Relaxed structures from a DFT study of anatase TiO2 with 1 Sc for Ti and 1 V for Ti in 16 formula units; lowest arrangement found, stress-free

They can include metastable forms, forms that only their symmetry keeps from distorting, and reference structures, such as a clean host or a free molecule. Many lattices were held, and may come from another functional. Learned potentials proposed many of the starting structures, and made any amorphous part.

A crystal, started in the anatase structure (32 O, 1 Sc, 14 Ti and 1 V atoms), loosely relaxed in PBEsol with the lattice free:
48
Lattice="7.5634 -0.0018 0.0097 -0.0018 7.5673 0.0219 0.0121 0.0273 9.5634" pbc="T T T"
Sc 3.767 3.777 0.019
O 0.017 1.889 0.385
O 7.548 5.676 0.411
O 3.773 1.783 0.578
O 3.779 5.769 0.561
O 0.001 3.778 1.967
O 0.004 7.565 1.978
O 3.79 3.724 2.139
O 3.796 0.025 2.233
Ti 0.134 1.887 2.344
V 3.919 1.695 2.424
Ti 0.007 5.652 2.386
Ti 3.786 5.475 2.473
O 5.644 1.866 2.733
O 1.932 1.878 2.761
O 1.885 5.675 2.81
O 5.686 5.676 2.819
O 3.798 1.924 4.324
O 7.561 1.902 4.32
O 3.784 5.673 4.434
O 7.566 5.722 4.387
Ti 1.881 1.946 4.765
Ti 5.685 1.954 4.806
Ti 1.886 5.717 4.781
Ti 5.684 5.723 4.781
O 1.863 3.804 5.142
O 1.903 0.034 5.162
O 5.67 0.03 5.172
O 5.706 3.808 5.15
O 1.91 1.906 6.725
O 5.667 1.907 6.728
O 1.887 5.71 6.755
O 5.685 5.71 6.769
Ti 1.88 0.02 7.135
Ti 1.902 3.809 7.153
Ti 5.667 3.817 7.168
Ti 5.697 7.575 7.171
O 3.786 3.804 7.469
O 7.566 3.794 7.506
O 7.569 0.03 7.558
O 3.785 7.575 7.62
O 1.893 0.034 9.137
O 5.679 0.049 9.142
O 1.835 3.812 9.081
O 5.731 3.79 9.091
Ti 7.566 3.81 9.523
Ti 3.772 7.564 9.534
Ti 7.558 7.588 9.589

A crystal, started in the anatase structure (ScTi14VO32), loosely relaxed in PBEsol with the lattice free:
{"group": "Pm", "cell": {"a": 7.57, "b": 7.538, "c": 9.578, "beta": 90.07}, "sites": [["O", "1a", 0.2415, 0, 0.3005], ["O", "1a", 0.2486, 0, 0.7117], ["O", "1a", 0.4993, 0, 0.0345], ["O", "1a", 0.4999, 0, 0.4711], ["O", "1a", 0.7512, 0, 0.7107], ["O", "1a", 0.7581, 0, 0.3003], ["O", "1a", 0.9998, 0, 0.0435], ["O", "1a", 0.9998, 0, 0.4659], ["O", "1b", 0.0013, 0.5, 0.4511], ["O", "1b", 0.2493, 0.5, 0.7049], ["O", "1b", 0.2554, 0.5, 0.2831], ["O", "1b", 0.4971, 0.5, 0.446], ["O", "1b", 0.4973, 0.5, 0.0421], ["O", "1b", 0.7445, 0.5, 0.2895], ["O", "1b", 0.7501, 0.5, 0.7053], ["O", "1b", 0.9965, 0.5, 0.0415], ["O", "2c", 0.0001, 0.2521, 0.7921], ["O", "2c", 0.0008, 0.2505, 0.2069], ["O", "2c", 0.2495, 0.2516, 0.9566], ["O", "2c", 0.2502, 0.2517, 0.5433], ["O", "2c", 0.5, 0.2537, 0.7912], ["O", "2c", 0.5017, 0.2666, 0.2038], ["O", "2c", 0.7494, 0.2524, 0.5428], ["O", "2c", 0.7508, 0.2509, 0.9564], ["Sc", "1a", 0.4997, 0, 0.2524], ["Ti", "1a", 0.2496, 0, 0.5005], ["Ti", "1a", 0.7477, 0, 0.5012], ["Ti", "1a", 0.9993, 0, 0.255], ["Ti", "1b", 0.2492, 0.5, 0.5039], ["Ti", "1b", 0.7511, 0.5, 0.4988], ["Ti", "1b", 0.9797, 0.5, 0.2464], ["Ti", "2c", 0.0011, 0.2486, 0.0003], ["Ti", "2c", 0.2487, 0.248, 0.751], ["Ti", "2c", 0.5019, 0.2479, 0.9953], ["Ti", "2c", 0.7513, 0.2498, 0.7498], ["V", "1b", 0.4794, 0.5, 0.2453]]}

A crystal, started in the anatase structure (ScTi14VO32), loosely relaxed in PBEsol with the lattice free:
{"group": "C2", "cell": {"a": 10.7, "b": 10.71, "c": 9.546, "beta": 90.31}, "sites": [["O", "4c", 0.0003, 0.4995, 0.208], ["O", "4c", 0.001, 0.9977, 0.2218], ["O", "4c", 0.0016, 0.25, 0.2931], ["O", "4c", 0.0023, 0.7485, 0.3035], ["O", "4c", 0.1217, 0.6284, 0.5383], ["O", "4c", 0.1219, 0.8725, 0.4709], ["O", "4c", 0.124, 0.6245, 0.9555], ["O", "4c", 0.1252, 0.3758, 0.458], ["O", "4c", 0.1254, 0.3745, 0.0425], ["O", "4c", 0.1257, 0.126, 0.5387], ["O", "4c", 0.1286, 0.8686, 0.0522], ["O", "4c", 0.1298, 0.1276, 0.9495], ["O", "4c", 0.2479, 0.7492, 0.793], ["O", "4c", 0.2481, 0.5005, 0.2919], ["O", "4c", 0.2482, 0.4991, 0.701], ["O", "4c", 0.2487, 0.2494, 0.7824], ["Sc", "2a", 0, 0.9993, 0], ["Ti", "2a", 0, 0.4986, 0], ["Ti", "2b", 0, 0.2519, 0.5], ["Ti", "4c", 0.1203, 0.1211, 0.7467], ["Ti", "4c", 0.1247, 0.6221, 0.7498], ["Ti", "4c", 0.1269, 0.3727, 0.2503], ["Ti", "4c", 0.1293, 0.872, 0.2488], ["Ti", "4c", 0.24, 0.5117, 0.4959], ["Ti", "4c", 0.2484, 0.2479, 0.9965], ["V", "2b", 0, 0.77, 0.5]]}

A crystal, started in the anatase structure (ScTi14VO32), loosely relaxed in PBEsol with the lattice free:
{"group": "C2", "cell": {"a": 10.703, "b": 10.71, "c": 9.549, "beta": 90.43}, "sites": [["O", "4c", 0.0002, 0.7498, 0.793], ["O", "4c", 0.0005, 0.4995, 0.2925], ["O", "4c", 0.0007, 0.0007, 0.2778], ["O", "4c", 0.0023, 0.2529, 0.8034], ["O", "4c", 0.1209, 0.3757, 0.9683], ["O", "4c", 0.1231, 0.1312, 0.0347], ["O", "4c", 0.1241, 0.626, 0.0429], ["O", "4c", 0.1247, 0.3762, 0.545], ["O", "4c", 0.1251, 0.6257, 0.4587], ["O", "4c", 0.1267, 0.8756, 0.9616], ["O", "4c", 0.1272, 0.1323, 0.4466], ["O", "4c", 0.1307, 0.8725, 0.5505], ["O", "4c", 0.2484, 0.4995, 0.7995], ["O", "4c", 0.2489, 0.2504, 0.2824], ["O", "4c", 0.2495, 0.0029, 0.7916], ["O", "4c", 0.25, 0.2505, 0.7066], ["Sc", "2b", 0, 0.0012, 0.5], ["Ti", "2a", 0, 0.754, 0], ["Ti", "2b", 0, 0.504, 0.5], ["Ti", "4c", 0.1212, 0.121, 0.2467], ["Ti", "4c", 0.1234, 0.6251, 0.2489], ["Ti", "4c", 0.1282, 0.8725, 0.7527], ["Ti", "4c", 0.1286, 0.3748, 0.7454], ["Ti", "4c", 0.2404, 0.0131, 0.9957], ["Ti", "4c", 0.249, 0.7505, 0.5058], ["V", "2a", 0, 0.2727, 0]]}

A crystal, started in the anatase structure (32 O, 1 Sc, 14 Ti and 1 V atoms), loosely relaxed in PBEsol with the lattice free:
48
Lattice="7.5718 -0.0017 0.0133 -0.0018 7.5682 0.0174 0.0165 0.0216 9.5474" pbc="T T T"
Ti 3.775 3.786 0.046
O 7.566 1.884 0.431
O -0.001 5.664 0.405
O 3.809 1.939 0.504
O 3.801 5.592 0.485
O 7.557 3.764 1.997
O 0.002 7.565 1.982
O 3.794 3.764 2.078
O 3.779 7.56 2.131
Ti 3.777 1.816 2.378
Ti 0.022 1.858 2.38
Ti 3.78 5.613 2.426
Ti 0.002 5.66 2.391
O 1.883 5.658 2.801
O 5.689 5.689 2.794
O 1.886 1.891 2.851
O 5.676 1.884 2.902
O 7.525 1.909 4.415
O 3.787 5.659 4.409
O 7.569 5.664 4.384
O 3.833 1.918 4.495
Ti 5.671 5.837 4.743
Ti 1.732 1.906 4.808
V 5.533 2.051 4.776
Ti 1.884 5.694 4.777
O 5.692 0.053 5.103
O 5.676 3.748 5.086
O 1.887 7.577 5.146
O 1.892 3.789 5.18
O 5.716 1.925 6.655
O 5.706 5.657 6.699
O 1.882 1.906 6.756
O 1.914 5.671 6.753
Ti 1.96 7.571 7.145
Ti 5.734 7.563 7.148
Ti 1.937 3.794 7.151
Ti 5.717 3.805 7.211
O 3.82 7.582 7.438
O 0.019 7.565 7.474
O 0.022 3.79 7.562
O 3.813 3.771 7.579
O 5.77 0.032 9.043
O 1.85 0.024 9.052
O 5.704 3.789 9.126
O 1.914 3.787 9.152
Ti 0.026 7.577 9.507
Ti 0.04 3.8 9.555
Sc 3.81 7.569 9.55

A crystal, started in the anatase structure (32 O, 1 Sc, 14 Ti and 1 V atoms), relaxed in PBEsol with the lattice free:
48
Lattice="7.5553 0.0016 0.0097 0.0016 7.5833 -0.0229 0.0121 -0.0285 9.5433" pbc="T T T"
Ti 3.756 7.563 0.007
O 0.008 1.89 0.377
O 7.536 5.691 0.38
O 3.77 5.761 0.505
O 3.771 1.844 0.581
O 7.553 0.002 1.979
O 7.551 3.792 1.951
O 3.767 0.053 2.113
O 3.79 3.744 2.172
Ti 0.128 1.914 2.328
V 3.91 2.063 2.401
Ti 7.557 5.691 2.358
Ti 3.776 5.882 2.43
O 1.924 1.906 2.746
O 5.632 1.904 2.718
O 1.881 5.674 2.768
O 5.67 5.684 2.777
O 3.789 1.839 4.302
O 7.547 1.852 4.307
O 7.553 5.664 4.349
O 3.775 5.694 4.392
Ti 1.879 5.631 4.748
Ti 5.672 5.628 4.747
Ti 1.872 1.842 4.752
Ti 5.675 1.836 4.795
O 1.882 3.749 5.109
O 5.669 3.752 5.118
O 1.876 7.555 5.134
O 5.678 7.55 5.144
O 1.895 1.855 6.707
O 5.661 1.854 6.712
O 1.885 5.667 6.715
O 5.667 5.667 6.728
Ti 1.887 3.761 7.11
Ti 5.66 3.771 7.123
Ti 5.668 7.538 7.132
Ti 1.89 7.55 7.116
O 3.775 3.761 7.436
O 7.551 3.759 7.459
O 7.555 7.558 7.541
O 3.776 -0.022 7.589
O 1.821 3.754 9.042
O 1.893 -0.018 9.137
O 5.657 -0.006 9.144
O 5.722 3.74 9.052
Sc 3.766 3.776 9.513
Ti 7.549 3.767 9.491
Ti 7.55 7.553 9.528

A crystal, started in the anatase structure (32 O, 1 Sc, 14 Ti and 1 V atoms), relaxed in r2SCAN+rVV10 with the lattice free:
48
Lattice="7.564 0.0016 0.0109 0.0016 7.5924 -0.0253 0.0136 -0.0316 9.5218" pbc="T T T"
Ti 3.758 7.576 0.008
O 0.009 1.892 0.372
O 7.544 5.699 0.374
O 3.775 5.771 0.499
O 3.775 1.849 0.577
O 7.562 0.003 1.981
O 7.559 3.797 1.952
O 3.771 0.053 2.113
O 3.796 3.745 2.175
Ti 0.127 1.919 2.321
V 3.913 2.066 2.396
Ti 7.567 5.699 2.352
Ti 3.782 5.89 2.425
O 1.928 1.908 2.735
O 5.637 1.904 2.707
O 1.886 5.679 2.755
O 5.677 5.69 2.765
O 3.795 1.842 4.298
O 7.557 1.854 4.302
O 7.563 5.668 4.342
O 3.78 5.7 4.385
Ti 1.88 1.839 4.739
Ti 1.882 5.632 4.736
Ti 5.68 5.63 4.736
Ti 5.687 1.833 4.783
O 1.886 3.751 5.092
O 5.676 3.754 5.101
O 1.88 7.562 5.115
O 5.686 7.557 5.126
O 1.897 1.854 6.695
O 5.67 1.854 6.7
O 1.887 5.671 6.702
O 5.676 5.671 6.716
Ti 1.891 3.762 7.093
Ti 5.666 3.772 7.106
Ti 5.674 7.544 7.115
Ti 1.893 7.557 7.099
O 3.78 3.762 7.411
O 7.56 3.76 7.438
O 7.565 7.564 7.518
O 3.782 -0.024 7.568
O 5.729 3.741 9.036
O 1.823 3.758 9.026
O 1.896 -0.02 9.122
O 5.665 -0.006 9.129
Sc 3.77 3.781 9.493
Ti 7.557 3.768 9.467
Ti 7.558 7.559 9.504

A crystal, started in the anatase structure (32 O, 1 Sc, 14 Ti and 1 V atoms), relaxed in LDA with the lattice free:
48
Lattice="7.4956 0.0011 0.0104 0.0011 7.5218 -0.0251 0.013 -0.0313 9.4563" pbc="T T T"
Ti 3.728 7.505 0.007
O 0.005 1.873 0.371
O 7.478 5.643 0.371
O 3.741 5.715 0.494
O 3.741 1.834 0.571
O 7.488 3.759 1.938
O 7.492 0.001 1.968
O 3.738 0.057 2.092
O 3.757 3.721 2.152
Ti 0.11 1.896 2.308
Ti 7.496 5.642 2.336
V 3.86 2.041 2.378
Ti 3.746 5.823 2.406
O 1.915 1.89 2.716
O 5.591 1.886 2.697
O 1.867 5.625 2.737
O 5.624 5.633 2.745
O 3.76 1.819 4.266
O 7.492 1.834 4.272
O 7.493 5.616 4.311
O 3.745 5.646 4.353
Ti 1.864 1.828 4.706
Ti 5.634 1.823 4.741
Ti 1.864 5.587 4.704
Ti 5.627 5.585 4.706
O 1.87 3.716 5.058
O 5.624 3.717 5.066
O 1.862 7.49 5.081
O 5.634 7.486 5.091
O 1.882 1.837 6.649
O 5.62 1.837 6.655
O 1.87 5.618 6.656
O 5.624 5.618 6.667
Ti 1.875 3.727 7.045
Ti 5.616 3.734 7.056
Ti 1.877 7.488 7.05
Ti 5.623 7.478 7.063
O 3.746 3.733 7.365
O 7.493 3.73 7.391
O 3.748 -0.024 7.516
O 7.496 7.493 7.468
O 1.81 3.712 8.964
O 5.676 3.699 8.973
O 1.879 -0.017 9.059
O 5.614 -0.005 9.066
Sc 3.738 3.746 9.428
Ti 7.49 3.731 9.405
Ti 7.492 7.487 9.437
